Relaxed structures from a DFT study of these cases:
- MoO2Cl2 adsorbed on a full inhibitor layer of butanethiol (bound by BuSH → C4H9S* + ½ H2; 5.4 per nm²) on bare Pt(111)
- the reaction MoO2Cl2 → MoO2Cl* + Cl* at a full inhibitor layer of butanethiol (bound by BuSH → C4H9S* + ½ H2; 5.4 per nm²) on bare Pt(111)
- the reaction [C4H9S]* + MoO2Cl2 → Cl* + [C4H9S]MoO2Cl at a full inhibitor layer of butanethiol (bound by BuSH → C4H9S* + ½ H2; 5.4 per nm²) on bare Pt(111)
- MoO2Cl2 adsorbed on a full inhibitor layer of butanethiol (bound by BuSH → C4H9S* + ½ H2; 5.4 per nm²), less one molecule per cell, on bare Pt(111)
- the reaction [C4H9S]* + MoO2Cl2 → Cl* + [C4H9S]MoO2Cl at a full inhibitor layer of butanethiol (bound by BuSH → C4H9S* + ½ H2; 5.4 per nm²), less one molecule per cell, on bare Pt(111)

They can include metastable forms and reference structures, such as a clean host or a free molecule. Learned potentials proposed many of the starting structures, and made any amorphous part.

A slab (C32H72Pt100S8), relaxed in r2SCAN+rVV10 with the first 50 atoms held:
212
Lattice="13.878 0 0 -6.939 12.0187 0 0 0 27.5" pbc="T T F"
Pt 0 1.602 6
Pt 2.776 1.602 6
Pt 5.551 1.602 6
Pt 8.327 1.602 6
Pt 11.102 1.602 6
Pt -1.388 4.006 6
Pt 1.388 4.006 6
Pt 4.163 4.006 6
Pt 6.939 4.006 6
Pt 9.715 4.006 6
Pt -2.776 6.41 6
Pt 0 6.41 6
Pt 2.776 6.41 6
Pt 5.551 6.41 6
Pt 8.327 6.41 6
Pt -4.163 8.814 6
Pt -1.388 8.814 6
Pt 1.388 8.814 6
Pt 4.163 8.814 6
Pt 6.939 8.814 6
Pt -5.551 11.217 6
Pt -2.776 11.217 6
Pt 0 11.217 6
Pt 2.776 11.217 6
Pt 5.551 11.217 6
Pt 1.388 0.801 8.266
Pt 4.163 0.801 8.266
Pt 6.939 0.801 8.266
Pt 9.715 0.801 8.266
Pt 12.49 0.801 8.266
Pt 0 3.205 8.266
Pt 2.776 3.205 8.266
Pt 5.551 3.205 8.266
Pt 8.327 3.205 8.266
Pt 11.102 3.205 8.266
Pt -1.388 5.609 8.266
Pt 1.388 5.609 8.266
Pt 4.163 5.609 8.266
Pt 6.939 5.609 8.266
Pt 9.715 5.609 8.266
Pt -2.776 8.012 8.266
Pt 0 8.012 8.266
Pt 2.776 8.012 8.266
Pt 5.551 8.012 8.266
Pt 8.327 8.012 8.266
Pt -4.163 10.416 8.266
Pt -1.388 10.416 8.266
Pt 1.388 10.416 8.266
Pt 4.163 10.416 8.266
Pt 6.939 10.416 8.266
Pt -1.351 2.365 10.474
Pt 4.176 2.376 10.48
Pt -2.754 4.796 10.5
Pt 0.041 4.773 10.47
Pt 2.787 4.789 10.512
Pt 5.587 4.788 10.503
Pt 8.343 4.788 10.523
Pt -4.152 7.19 10.498
Pt 1.431 7.193 10.472
Pt 6.917 7.207 10.524
Pt 0 9.572 10.495
Pt 8.335 9.57 10.499
Pt -6.932 12.01 10.503
Pt -4.14 12.014 10.49
Pt -1.365 11.971 10.504
Pt 4.158 11.981 10.509
Pt 7.008 2.407 10.586
Pt 9.718 2.423 10.558
Pt -1.415 7.224 10.591
Pt 4.181 7.177 10.622
Pt -2.791 9.606 10.604
Pt 2.826 9.642 10.553
Pt 5.599 9.618 10.643
Pt 1.374 11.988 10.56
Pt 1.423 2.387 10.683
Pt 5.587 1.556 12.702
Pt 11.133 1.567 12.687
Pt -1.303 3.928 12.696
Pt 4.184 3.931 12.701
Pt 0.064 6.326 12.719
Pt 8.363 6.279 12.698
Pt 1.461 8.72 12.701
Pt -5.528 11.158 12.671
Pt -4.046 8.774 12.823
Pt 0.006 11.101 12.848
Pt -2.773 11.159 12.84
Pt 0.1 1.579 12.902
Pt 2.809 1.58 12.943
Pt 8.324 1.552 12.931
Pt 1.429 3.932 12.948
Pt 6.961 3.894 12.929
Pt 9.801 3.892 12.917
Pt -2.647 6.331 12.877
Pt 2.877 6.391 12.915
Pt 5.571 6.39 12.913
Pt -1.294 8.655 12.942
Pt 4.153 8.787 12.877
Pt 6.879 8.84 12.921
Pt 5.535 11.16 12.924
Pt 2.787 11.144 12.985
S 8.407 8.116 14.438
S 12.907 0.596 14.623
S 3.49 0.309 14.714
S 5.95 4.961 14.665
S 10.41 5.208 14.699
S 1.731 5.436 14.657
S -0.739 9.933 14.75
S 8.816 0.312 14.785
H 1.159 8.429 15.021
H 5.801 0.825 15.295
H -6.01 11.293 15.266
H -1.855 3.508 15.383
H 10.193 2.153 15.499
H 3.285 3.766 15.48
H -1.261 5.153 15.662
H 8.074 5.561 15.688
C 0.648 9.159 15.664
C 4.831 1.019 15.761
H 4.675 2.101 15.787
C -2.132 4.499 15.756
H -4.61 9.94 15.776
C 7.062 11.774 15.82
H 10.914 0.591 15.885
C 9.988 1.164 15.912
C 2.786 4.622 15.938
H 1.356 9.964 15.874
C 7.04 5.537 16.027
C -5.053 8.974 16.028
H 3.544 5.355 16.228
H 6.713 6.557 16.253
H -3.167 7.985 16.297
H 6.424 10.998 16.254
H 1.486 1.275 16.422
H 7.873 9.125 16.543
H 1.1 3.566 16.732
H -0.494 7.646 16.677
C -4.105 8.121 16.849
C 0.645 0.729 16.861
H 7.197 3.604 16.942
C 0.144 8.501 16.936
H 9.343 7.124 16.987
C 4.716 0.391 17.141
H -0.125 1.473 17.095
C 1.885 4.238 17.095
H -1.96 11.348 17.068
H 10.249 3.915 17.182
C 11.202 4.458 17.177
C 6.851 4.609 17.214
H 1.929 7.346 17.225
C 9.453 1.216 17.332
H 8.544 1.827 17.38
H 5.782 4.51 17.444
H 3.672 0.427 17.473
H 1.375 5.135 17.464
H -2.904 5.479 17.502
H -0.485 9.203 17.5
H 1.359 11.425 17.531
H 3.087 11.195 17.687
C 1.31 8.04 17.806
H 6.638 1.017 17.874
H 10.205 1.741 17.934
H 3.056 2.625 17.899
H -1.525 2.781 17.857
H -5.26 11.169 17.9
H 1.95 8.901 18.027
C 2.264 11.866 17.961
H -0.757 4.329 18.132
H -3.315 9.706 18.076
C 1.062 0.019 18.15
C 5.59 1.074 18.185
H 5.341 2.139 18.224
C 2.639 3.578 18.244
C -1.721 3.813 18.17
H 8.654 5.215 18.219
C -3.831 8.749 18.213
H 3.495 4.203 18.525
C 7.592 5.097 18.455
H 6.158 10.914 18.458
H -2.084 7.535 18.637
H 1.701 0.683 18.74
H 7.225 6.096 18.722
H -4.784 8.982 18.702
H 0.217 6.526 18.919
C 6.808 11.609 18.995
C 0.861 7.391 19.107
C -3.015 7.84 19.12
H 0.875 2.754 19.202
H 13.141 0.459 19.271
H 7.812 3.156 19.391
H -3.576 6.934 19.363
C 1.752 3.35 19.463
C 2.14 11.937 19.476
C 5.413 0.45 19.563
C 11.62 3.828 19.595
C 7.432 4.151 19.637
H -1.206 11.423 19.565
H 10.653 3.321 19.658
H 1.712 7.049 19.699
H 0.288 8.093 19.718
H 8.294 0.617 19.773
H 10.014 0.263 19.926
H 4.361 0.474 19.864
H 6.38 4.042 19.914
H 1.393 4.301 19.865
H -2.402 4.853 19.945
H 1.898 10.964 19.908
H 7.123 11.117 19.916
H -2.756 8.334 20.06
H 5.989 0.977 20.326
H 2.287 2.829 20.26
H -1.575 3.333 20.287
H 7.974 4.508 20.515

A slab (C32Cl2H72MoO2Pt100S8, net moment 0.5 μB), relaxed in r2SCAN+rVV10 with the first 50 atoms held:
217
Lattice="13.878 0 0 -6.939 12.0187 0 0 0 30" pbc="T T F"
Pt 0 1.602 6
Pt 2.776 1.602 6
Pt 5.551 1.602 6
Pt 8.327 1.602 6
Pt 11.102 1.602 6
Pt -1.388 4.006 6
Pt 1.388 4.006 6
Pt 4.163 4.006 6
Pt 6.939 4.006 6
Pt 9.715 4.006 6
Pt -2.776 6.41 6
Pt 0 6.41 6
Pt 2.776 6.41 6
Pt 5.551 6.41 6
Pt 8.327 6.41 6
Pt -4.163 8.814 6
Pt -1.388 8.814 6
Pt 1.388 8.814 6
Pt 4.163 8.814 6
Pt 6.939 8.814 6
Pt -5.551 11.217 6
Pt -2.776 11.217 6
Pt 0 11.217 6
Pt 2.776 11.217 6
Pt 5.551 11.217 6
Pt 1.388 0.801 8.266
Pt 4.163 0.801 8.266
Pt 6.939 0.801 8.266
Pt 9.715 0.801 8.266
Pt 12.49 0.801 8.266
Pt 0 3.205 8.266
Pt 2.776 3.205 8.266
Pt 5.551 3.205 8.266
Pt 8.327 3.205 8.266
Pt 11.102 3.205 8.266
Pt -1.388 5.609 8.266
Pt 1.388 5.609 8.266
Pt 4.163 5.609 8.266
Pt 6.939 5.609 8.266
Pt 9.715 5.609 8.266
Pt -2.776 8.012 8.266
Pt 0 8.012 8.266
Pt 2.776 8.012 8.266
Pt 5.551 8.012 8.266
Pt 8.327 8.012 8.266
Pt -4.163 10.416 8.266
Pt -1.388 10.416 8.266
Pt 1.388 10.416 8.266
Pt 4.163 10.416 8.266
Pt 6.939 10.416 8.266
Pt -1.356 2.367 10.473
Pt 4.176 2.379 10.481
Pt -2.756 4.795 10.5
Pt 0.039 4.776 10.471
Pt 2.787 4.789 10.513
Pt 5.588 4.786 10.503
Pt 8.342 4.79 10.53
Pt 1.432 7.195 10.475
Pt 6.919 7.205 10.524
Pt 9.726 7.188 10.498
Pt 0.001 9.573 10.498
Pt 8.335 9.572 10.497
Pt -6.934 12.013 10.501
Pt -4.143 12.017 10.487
Pt -1.366 11.974 10.503
Pt 4.155 11.98 10.51
Pt 7.009 2.405 10.59
Pt 9.715 2.421 10.562
Pt -1.413 7.223 10.589
Pt 4.183 7.175 10.62
Pt -2.79 9.607 10.597
Pt 2.822 9.639 10.553
Pt 5.597 9.619 10.637
Pt 1.372 11.989 10.564
Pt 1.419 2.391 10.677
Pt 5.588 1.556 12.707
Pt 11.131 1.566 12.69
Pt -1.305 3.93 12.698
Pt 4.184 3.933 12.705
Pt 0.062 6.33 12.723
Pt 8.365 6.275 12.711
Pt 1.458 8.719 12.716
Pt -5.532 11.163 12.669
Pt -4.05 8.774 12.812
Pt 0.004 11.102 12.85
Pt -2.779 11.165 12.829
Pt 0.093 1.584 12.899
Pt 2.802 1.587 12.933
Pt 1.426 3.937 12.943
Pt 6.961 3.891 12.928
Pt 9.801 3.888 12.923
Pt -2.649 6.33 12.876
Pt 2.877 6.389 12.913
Pt 5.575 6.39 12.913
Pt -1.299 8.656 12.934
Pt 4.155 8.784 12.873
Pt 6.881 8.841 12.908
Pt 5.54 11.164 12.922
Pt 8.328 1.547 12.954
Pt 2.791 11.138 12.976
S 8.4 8.116 14.426
S 12.911 0.594 14.625
S 3.482 0.317 14.7
S 5.952 4.959 14.66
S 10.42 5.205 14.698
S 1.736 5.433 14.655
S -0.78 9.946 14.739
S 8.835 0.271 14.786
H 1.148 8.489 15.064
H 5.782 0.836 15.325
H -5.969 11.343 15.266
H -1.838 3.513 15.384
H 10.353 2 15.51
H 3.246 3.736 15.483
H -1.26 5.162 15.678
H 8.088 5.485 15.692
C 0.573 9.177 15.699
H -4.539 9.907 15.737
C 4.803 1.022 15.774
H 4.641 2.104 15.805
C -2.126 4.499 15.761
C -6.788 11.805 15.817
C 10.018 1.059 15.947
C 2.782 4.614 15.936
H 10.871 0.381 16.001
C 7.053 5.477 16.033
C -5.047 8.979 16.01
H 1.239 9.997 15.981
H 3.557 5.331 16.214
Cl 4.266 9.23 16.227
H 6.754 6.499 16.286
H -3.249 7.847 16.347
H 6.472 11.015 16.253
H 1.532 1.281 16.465
H 7.878 9.189 16.498
H -0.579 7.599 16.603
H 1.057 3.644 16.769
C 0.646 0.775 16.86
H 7.143 3.515 16.893
C -4.179 8.088 16.876
C 0.013 8.468 16.921
H -0.108 1.554 17.024
C 4.657 0.382 17.146
C 1.886 4.273 17.111
H 9.178 7.144 17.064
H -1.993 11.346 17.076
H 10.242 3.897 17.161
C 6.826 4.521 17.192
C 11.188 4.45 17.173
C 9.407 1.229 17.328
H 8.541 1.901 17.287
H 1.82 7.37 17.292
H 3.602 0.391 17.443
H 5.755 4.465 17.413
H 1.442 5.195 17.501
H -2.937 5.468 17.495
H -0.671 9.136 17.461
H 1.19 11.525 17.579
C 1.145 8.033 17.846
H 2.892 11.207 17.85
H 6.538 1.05 17.949
H 10.162 1.743 17.936
H 2.992 2.595 17.873
H -1.548 2.778 17.881
H -3.273 9.664 18.034
H -5.467 11.159 17.997
C 2.1 11.942 18.027
H -0.779 4.328 18.148
O 4.435 6.566 18.125
H 1.736 8.917 18.109
C 0.935 0.075 18.19
C 5.479 1.08 18.222
C 2.643 3.569 18.233
C -1.744 3.814 18.181
Mo 4.94 8.191 18.151
C -3.872 8.764 18.211
H 5.204 2.139 18.257
H 8.643 4.983 18.255
O 6.632 8.354 18.265
H 5.86 11.288 18.36
H 3.536 4.154 18.48
C 7.567 4.962 18.452
H 7.278 5.989 18.693
H -2.224 7.447 18.729
H -4.811 9.09 18.666
H 1.606 0.693 18.794
H 0.052 6.475 18.897
C 6.599 11.812 18.974
C 0.666 7.354 19.119
C -3.148 7.828 19.169
H 13.075 0.727 19.308
H 0.876 2.827 19.256
H 7.573 3.02 19.419
H -3.78 6.971 19.415
C 8.844 0.109 19.525
C 1.786 3.389 19.479
C 5.263 0.443 19.587
C 11.577 3.849 19.598
C 7.276 4.049 19.635
H -1.339 11.421 19.592
H 8.094 0.874 19.736
H 10.607 3.345 19.654
H 1.511 7.029 19.729
H 0.059 8.034 19.722
H 4.202 0.447 19.85
H 6.207 4.044 19.867
H 1.484 4.358 19.884
H -2.446 4.879 19.932
Cl 3.963 9.281 19.908
H 6.785 11.193 19.852
H 9.779 0.421 19.998
H 1.584 11.202 20.005
H -2.889 8.332 20.103
H 2.326 2.852 20.263
H -1.628 3.36 20.304
H 5.805 0.973 20.372
H 7.812 4.371 20.53

A slab (C32H72Pt100S8), relaxed in r2SCAN+rVV10 with the first 50 atoms held:
212
Lattice="13.878 0 0 -6.939 12.0187 0 0 0 27.5" pbc="T T F"
Pt 0 1.602 6
Pt 2.776 1.602 6
Pt 5.551 1.602 6
Pt 8.327 1.602 6
Pt 11.102 1.602 6
Pt -1.388 4.006 6
Pt 1.388 4.006 6
Pt 4.163 4.006 6
Pt 6.939 4.006 6
Pt 9.715 4.006 6
Pt -2.776 6.41 6
Pt 0 6.41 6
Pt 2.776 6.41 6
Pt 5.551 6.41 6
Pt 8.327 6.41 6
Pt -4.163 8.814 6
Pt -1.388 8.814 6
Pt 1.388 8.814 6
Pt 4.163 8.814 6
Pt 6.939 8.814 6
Pt -5.551 11.217 6
Pt -2.776 11.217 6
Pt 0 11.217 6
Pt 2.776 11.217 6
Pt 5.551 11.217 6
Pt 1.388 0.801 8.266
Pt 4.163 0.801 8.266
Pt 6.939 0.801 8.266
Pt 9.715 0.801 8.266
Pt 12.49 0.801 8.266
Pt 0 3.205 8.266
Pt 2.776 3.205 8.266
Pt 5.551 3.205 8.266
Pt 8.327 3.205 8.266
Pt 11.102 3.205 8.266
Pt -1.388 5.609 8.266
Pt 1.388 5.609 8.266
Pt 4.163 5.609 8.266
Pt 6.939 5.609 8.266
Pt 9.715 5.609 8.266
Pt -2.776 8.012 8.266
Pt 0 8.012 8.266
Pt 2.776 8.012 8.266
Pt 5.551 8.012 8.266
Pt 8.327 8.012 8.266
Pt -4.163 10.416 8.266
Pt -1.388 10.416 8.266
Pt 1.388 10.416 8.266
Pt 4.163 10.416 8.266
Pt 6.939 10.416 8.266
Pt 8.363 0.011 10.488
Pt -1.345 2.365 10.465
Pt 4.146 2.372 10.478
Pt -2.758 4.803 10.498
Pt 0.05 4.777 10.462
Pt 2.778 4.801 10.508
Pt 5.577 4.79 10.504
Pt 8.336 4.816 10.533
Pt -4.151 7.207 10.512
Pt 1.453 7.234 10.517
Pt 6.919 7.208 10.525
Pt 0.02 9.571 10.496
Pt 8.341 9.568 10.499
Pt -4.146 11.993 10.506
Pt -1.385 11.982 10.467
Pt 4.169 11.955 10.503
Pt 6.94 11.992 10.507
Pt 7.002 2.428 10.563
Pt 9.719 2.449 10.552
Pt -1.417 7.211 10.553
Pt 4.186 7.175 10.644
Pt -2.756 9.607 10.647
Pt 5.575 9.601 10.642
Pt 1.409 2.365 10.688
Pt 2.773 9.618 10.652
Pt 5.583 1.565 12.678
Pt 11.136 1.576 12.658
Pt -1.304 3.939 12.677
Pt 4.173 3.91 12.689
Pt 0.061 6.349 12.658
Pt 8.357 6.267 12.72
Pt -5.532 11.14 12.679
Pt 0.026 11.21 12.672
Pt 0.064 1.56 12.921
Pt 8.324 1.563 12.886
Pt 1.43 3.893 12.929
Pt 6.953 3.895 12.927
Pt 9.8 3.901 12.912
Pt -2.629 6.357 12.862
Pt 2.852 6.376 12.94
Pt 5.546 6.369 12.937
Pt -4.013 8.812 12.852
Pt -1.319 8.813 12.927
Pt 4.147 8.773 12.915
Pt 6.858 8.821 12.899
Pt 5.531 11.145 12.928
Pt -2.708 11.183 12.927
Pt 2.786 1.532 12.957
Pt 1.44 8.769 12.981
Pt 2.806 11.16 12.962
S 8.396 8.072 14.36
S 8.806 0.296 14.726
S 12.867 0.556 14.653
S 5.966 4.931 14.696
S 10.459 5.195 14.692
S 1.808 5.306 14.665
S 3.465 0.286 14.763
S -0.009 9.06 14.769
H 5.16 1.98 15.066
H -5.995 11.311 15.213
H -0.037 6.721 15.315
H 11.87 3.343 15.37
H 10.777 1.483 15.519
H 8.094 5.716 15.512
H 3.384 3.695 15.564
H -1.176 4.889 15.559
C 4.691 1.249 15.734
H 9.27 2.381 15.726
C -2.125 4.371 15.718
H -0.653 11.842 15.696
C -0.366 7.614 15.843
C -6.783 11.775 15.807
C 9.746 1.408 15.86
H -1.456 7.581 15.91
H -4.944 9.795 15.925
C 2.866 4.561 15.975
C 7.146 5.485 15.989
C 8.576 8.775 16.067
H 1.388 1.429 16.229
H 3.608 5.319 16.24
H 6.505 10.991 16.29
C 5.732 0.407 16.436
H 6.714 6.405 16.4
H 2.258 7.336 16.417
H -3.354 7.983 16.443
H 4.068 1.787 16.46
H 7.565 8.795 16.484
H 7.679 3.499 16.602
C 0.713 0.772 16.785
H 1.218 3.479 16.815
H 1.967 9.008 16.798
H 6.456 1.11 16.869
C -4.341 7.969 16.917
H 3.434 10.929 16.89
H 9.228 6.921 16.955
C 1.945 4.231 17.138
C 7.327 4.429 17.065
H -2.236 10.649 17.069
H -0.097 1.403 17.17
H 10.254 4.098 17.233
C 11.294 4.439 17.167
C 0.29 7.725 17.208
C 1.793 7.989 17.163
C 9.66 0.903 17.29
H 5.317 3.711 17.262
H 11.621 0.043 17.363
H 1.363 5.126 17.388
H 8.628 0.62 17.526
H -2.581 5.483 17.501
C -1.736 11.51 17.531
H -4.755 11.434 17.561
C 3.654 11.753 17.58
H 8.137 4.771 17.725
H 0.097 6.778 17.734
H 12.103 2.552 17.772
H -0.199 8.501 17.803
C 6.087 4.151 17.901
H 0.202 10.605 17.87
C 1.445 0.118 17.955
H 9.907 1.737 17.962
H -0.679 3.899 17.999
H 4.442 0.015 18.121
C -1.725 3.597 18.098
H 3.231 2.841 18.177
H 5.679 5.104 18.259
C -4.247 8.523 18.338
H -3.897 9.56 18.304
C 2.667 3.756 18.394
H 2.013 0.884 18.492
C 2.454 7.799 18.52
H 3.522 8.021 18.478
H 6.9 10.619 18.456
C -0.617 11.039 18.45
H 6.798 2.287 18.749
H 3.411 4.505 18.686
H -2.314 7.653 18.796
H 8.629 8.552 18.78
H 2.339 6.769 18.87
C -6.427 11.433 18.933
C 3.548 11.285 19.024
H -0.206 11.878 19.018
C 6.372 3.236 19.084
C -3.321 7.698 19.22
H -0.962 10.29 19.168
H 4.224 10.455 19.235
H 13.653 0.114 19.338
H 0.965 2.751 19.296
H -3.685 6.672 19.318
H 2.007 8.452 19.274
H 2.532 10.955 19.254
C 1.708 3.511 19.551
C 11.72 3.707 19.553
H 10.733 0.08 19.713
H 5.466 3.014 19.651
H 10.671 3.418 19.673
H 7.092 3.693 19.768
H 1.165 4.425 19.808
H -5.875 11.005 19.772
H -2.055 4.732 19.916
H -1.559 3.063 20.201
H -3.241 8.122 20.223
H 2.237 3.174 20.446

A slab (C32Cl2H72MoO2Pt100S8), relaxed in r2SCAN+rVV10 with the first 50 atoms held:
217
Lattice="13.878 0 0 -6.939 12.0187 0 0 0 30" pbc="T T F"
Pt 0 1.602 6
Pt 2.776 1.602 6
Pt 5.551 1.602 6
Pt 8.327 1.602 6
Pt 11.102 1.602 6
Pt -1.388 4.006 6
Pt 1.388 4.006 6
Pt 4.163 4.006 6
Pt 6.939 4.006 6
Pt 9.715 4.006 6
Pt -2.776 6.41 6
Pt 0 6.41 6
Pt 2.776 6.41 6
Pt 5.551 6.41 6
Pt 8.327 6.41 6
Pt -4.163 8.814 6
Pt -1.388 8.814 6
Pt 1.388 8.814 6
Pt 4.163 8.814 6
Pt 6.939 8.814 6
Pt -5.551 11.217 6
Pt -2.776 11.217 6
Pt 0 11.217 6
Pt 2.776 11.217 6
Pt 5.551 11.217 6
Pt 1.388 0.801 8.266
Pt 4.163 0.801 8.266
Pt 6.939 0.801 8.266
Pt 9.715 0.801 8.266
Pt 12.49 0.801 8.266
Pt 0 3.205 8.266
Pt 2.776 3.205 8.266
Pt 5.551 3.205 8.266
Pt 8.327 3.205 8.266
Pt 11.102 3.205 8.266
Pt -1.388 5.609 8.266
Pt 1.388 5.609 8.266
Pt 4.163 5.609 8.266
Pt 6.939 5.609 8.266
Pt 9.715 5.609 8.266
Pt -2.776 8.012 8.266
Pt 0 8.012 8.266
Pt 2.776 8.012 8.266
Pt 5.551 8.012 8.266
Pt 8.327 8.012 8.266
Pt -4.163 10.416 8.266
Pt -1.388 10.416 8.266
Pt 1.388 10.416 8.266
Pt 4.163 10.416 8.266
Pt 6.939 10.416 8.266
Pt -1.359 2.378 10.468
Pt 4.145 2.392 10.473
Pt 6.99 2.41 10.546
Pt -2.767 4.812 10.492
Pt 0.036 4.806 10.478
Pt 2.776 4.827 10.503
Pt 5.56 4.81 10.5
Pt 8.327 4.787 10.5
Pt -4.153 7.212 10.492
Pt 1.434 7.234 10.529
Pt 6.894 7.217 10.515
Pt 0.013 9.554 10.548
Pt 8.318 9.582 10.502
Pt -4.159 12.016 10.502
Pt -1.382 11.976 10.47
Pt 1.411 11.998 10.493
Pt 4.173 11.968 10.513
Pt 6.93 11.999 10.506
Pt 9.717 2.427 10.551
Pt -1.418 7.232 10.588
Pt -2.792 9.622 10.613
Pt 2.815 9.618 10.62
Pt 1.405 2.39 10.66
Pt 4.173 7.222 10.679
Pt 5.564 9.603 10.682
Pt 5.569 1.578 12.666
Pt 11.105 1.59 12.693
Pt 4.15 3.936 12.699
Pt -1.339 3.97 12.682
Pt 8.33 6.316 12.652
Pt 0.01 6.411 12.736
Pt -5.542 11.181 12.696
Pt -0.018 11.172 12.723
Pt -4.083 8.803 12.835
Pt 0.049 1.61 12.874
Pt 2.774 1.58 12.94
Pt 8.298 1.562 12.875
Pt 1.4 3.939 12.901
Pt 6.944 3.914 12.882
Pt 9.759 3.919 12.88
Pt -2.679 6.374 12.858
Pt 2.847 6.396 12.916
Pt 5.545 6.373 12.943
Pt 1.425 8.792 12.912
Pt 6.919 8.804 12.918
Pt 5.568 11.149 12.937
Pt -2.763 11.187 12.863
Pt 2.788 11.182 12.907
Pt -1.355 8.8 13.006
Pt 4.182 8.796 13.156
S 8.424 8.18 14.518
S 12.8 0.673 14.585
S 1.647 5.412 14.61
S 8.7 0.241 14.689
S 3.51 0.362 14.722
S 5.94 4.897 14.67
S 10.35 5.219 14.66
H 5.787 1.141 15.049
S -1.549 9.322 15.206
Cl 1.674 8.744 15.278
H 11.829 3.451 15.441
H 8.048 5.694 15.512
H -5.956 11.798 15.467
H 9.729 2.221 15.559
C 4.876 1.175 15.658
H 2.9 3.663 15.723
H -1.343 5.063 15.661
Mo 4.217 8.911 15.663
H 4.576 2.222 15.754
C -2.255 4.472 15.77
C 0.072 0.171 15.917
C 9.668 1.2 15.939
H -2.446 7.221 15.857
H -0.672 7.186 15.892
O 5.783 8.291 15.927
H -4.407 9.86 15.867
H 10.666 0.764 15.979
C 2.623 4.68 16.006
C 7.09 5.464 15.971
C -5.281 9.222 16.027
H 3.522 5.29 16.111
H 7.686 9.809 16.074
O 4.295 10.545 16.102
C -1.554 7.777 16.158
H 6.632 6.391 16.323
H 6.465 11.39 16.422
H 1.282 1.827 16.541
H -0.44 2.114 16.692
H 7.592 3.494 16.681
C 0.339 1.356 16.839
H -1.444 11.53 16.874
C 5.095 0.522 17.013
H 0.87 4.105 17.108
C 7.236 4.447 17.087
H 7.91 1.401 17.161
C 11.05 4.541 17.182
C 1.739 4.758 17.239
H -4.248 7.723 17.182
C 8.96 1.11 17.282
H 5.219 3.724 17.32
H 10.251 3.799 17.285
H 10.569 5.517 17.327
H 1.356 5.781 17.324
H 7.874 7.667 17.313
C 8.73 8.342 17.256
H 1.682 11.003 17.291
H -3.835 11.864 17.439
H 5.879 1.102 17.514
Cl 3.433 7.796 17.617
H 8.036 4.819 17.742
C -1.584 8.078 17.655
C 3.861 0.486 17.902
H 3.418 1.488 17.948
H 9.405 1.866 17.944
C 5.973 4.25 17.916
H 0.512 7.701 17.931
H -2.307 8.878 17.859
H 0.11 9.394 17.89
C 2.101 11.766 17.956
H -1.27 3.394 18.138
H 5.545 5.235 18.137
H 3.15 11.495 18.094
H -1.026 5.125 18.195
H -1.976 7.188 18.164
C 0.367 0.963 18.317
C -1.791 4.345 18.28
C -0.235 8.426 18.268
H 5.581 11.645 18.309
H 1.107 0.171 18.47
H 2.829 3.372 18.485
C 2.474 4.408 18.528
C -5.103 9.182 18.528
H -4.297 9.918 18.455
H 3.362 5.039 18.607
H 7.841 9.75 18.608
H 12.136 1.291 18.731
C 12.889 0.505 18.843
H 0.718 1.823 18.898
H 6.701 2.53 19.032
C 6.229 3.499 19.214
H 0.305 11.929 19.171
H -2.306 11.021 19.279
C 1.377 11.751 19.295
C -2.764 12.014 19.307
H 0.705 3.983 19.719
C -2.424 4.384 19.664
H -3.959 7.786 19.725
H 4.877 0.665 19.809
H 5.301 3.321 19.762
H 10.718 3.584 19.78
C 1.599 4.609 19.758
H -2.943 5.333 19.828
H 1.271 5.65 19.829
C 8.971 8.327 19.773
C -0.287 8.434 19.789
H 1.496 10.792 19.797
H 12.943 0.245 19.901
H 6.898 4.067 19.866
H 8.169 7.591 19.869
H -3.664 11.949 19.922
H 8.706 0.509 19.96
H -0.645 7.472 20.169
H 0.698 8.615 20.222
H -0.965 9.206 20.165
H -1.678 4.27 20.452
H 2.139 4.365 20.674
H -4.9 8.935 20.679
